Relaxed surfaces of Sr2PdAu (Amm2)

Miller indices refer to the conventional cell with roughly a = 4.6 Å, b = 4.2 Å, c = 11.5 Å. A slab's termination, or an adsorbate's site, needn't be the most stable one. Unless it was free, the lattice is the bulk crystal's, which may come from another functional.

A (001) slab (2 Au, 2 Pd and 4 Sr atoms), relaxed in RPBE with the first 4 atoms held:
8
Lattice="4.3611 0 0 0 4.7415 0 0 0 24.5214" pbc="T T F"
Sr 0 0 6.525
Au 2.181 2.371 7.196
Pd 2.181 0 8.924
Sr 0 2.371 9.694
Sr 2.181 0 12.333
Au 0 2.371 13.078
Pd 0 0 14.745
Sr 2.181 2.371 15.575

A (001) slab with H added as an adsorbate (4 Au, 1 H, 4 Pd and 8 Sr atoms), relaxed in RPBE with the first 8 atoms held:
17
Lattice="4.3611 4.7415 0 -4.3611 4.7415 0 0 0 24.5214" pbc="T T F"
Sr 0 0 6.525
Sr 0 4.742 6.525
Au -2.181 2.371 7.196
Au 2.181 2.371 7.196
Pd -2.181 4.742 8.924
Pd 2.181 4.742 8.924
Sr 0 2.371 9.694
Sr 0 7.112 9.694
Sr -2.177 4.775 12.318
Sr 2.177 4.775 12.318
Au 0 2.397 13.058
Au 0 7.22 13.174
Pd 0 4.781 14.691
Pd 0 9.465 14.913
Sr -2.134 2.38 15.621
Sr 2.134 2.38 15.621
H 0 0.947 16.318

A (001) slab with H added as an adsorbate (4 Au, 1 H, 4 Pd and 8 Sr atoms), relaxed in RPBE with the first 8 atoms held:
17
Lattice="4.3611 4.7415 0 -4.3611 4.7415 0 0 0 24.5214" pbc="T T F"
Sr 0 0 6.525
Sr 0 4.742 6.525
Au -2.181 2.371 7.196
Au 2.181 2.371 7.196
Pd -2.181 4.742 8.924
Pd 2.181 4.742 8.924
Sr 0 2.371 9.694
Sr 0 7.112 9.694
Sr -2.181 4.742 12.343
Sr 2.181 4.742 12.354
Au 0 2.371 13.109
Au 0 7.112 13.109
Pd -4.07 4.742 14.821
Pd -0.291 4.742 14.821
H -2.181 4.742 15.055
Sr 2.181 2.525 15.625
Sr 2.181 6.958 15.625

A (001) slab with CO added as an adsorbate (4 Au, 1 C, 1 O, 4 Pd and 8 Sr atoms), relaxed in RPBE with the first 8 atoms held:
18
Lattice="4.3611 4.7415 0 -4.3611 4.7415 0 0 0 24.5214" pbc="T T F"
Sr 0 0 6.525
Sr 0 4.742 6.525
Au -2.181 2.371 7.196
Au 2.181 2.371 7.196
Pd -2.181 4.742 8.924
Pd 2.181 4.742 8.924
Sr 0 2.371 9.694
Sr 0 7.112 9.694
Sr -2.184 4.744 12.306
Sr 2.146 4.751 12.353
Au -0.039 2.336 13.108
Au -0.034 7.174 13.122
Pd -0.054 4.754 14.687
Pd 4.324 4.731 14.907
Sr 2.143 2.336 15.624
Sr 2.144 7.123 15.688
C 0.054 0.63 16.772
O -0.839 0.972 17.533

A (001) slab with CO added as an adsorbate (4 Au, 1 C, 1 O, 4 Pd and 8 Sr atoms), relaxed in RPBE with the first 8 atoms held:
18
Lattice="4.3611 4.7415 0 -4.3611 4.7415 0 0 0 24.5214" pbc="T T F"
Sr 0 0 6.525
Sr 0 4.742 6.525
Au -2.181 2.371 7.196
Au 2.181 2.371 7.196
Pd -2.181 4.742 8.924
Pd 2.181 4.742 8.924
Sr 0 2.371 9.694
Sr 0 7.112 9.694
Sr -2.209 4.712 12.323
Sr 2.209 4.712 12.323
Au 0 2.382 13.092
Au 0 6.976 13.179
Pd 0 9.461 14.713
Pd 0 4.756 15.06
Sr -2.146 2.355 15.628
Sr 2.146 2.355 15.628
C 0 4.336 16.965
O 0 4.798 18.064
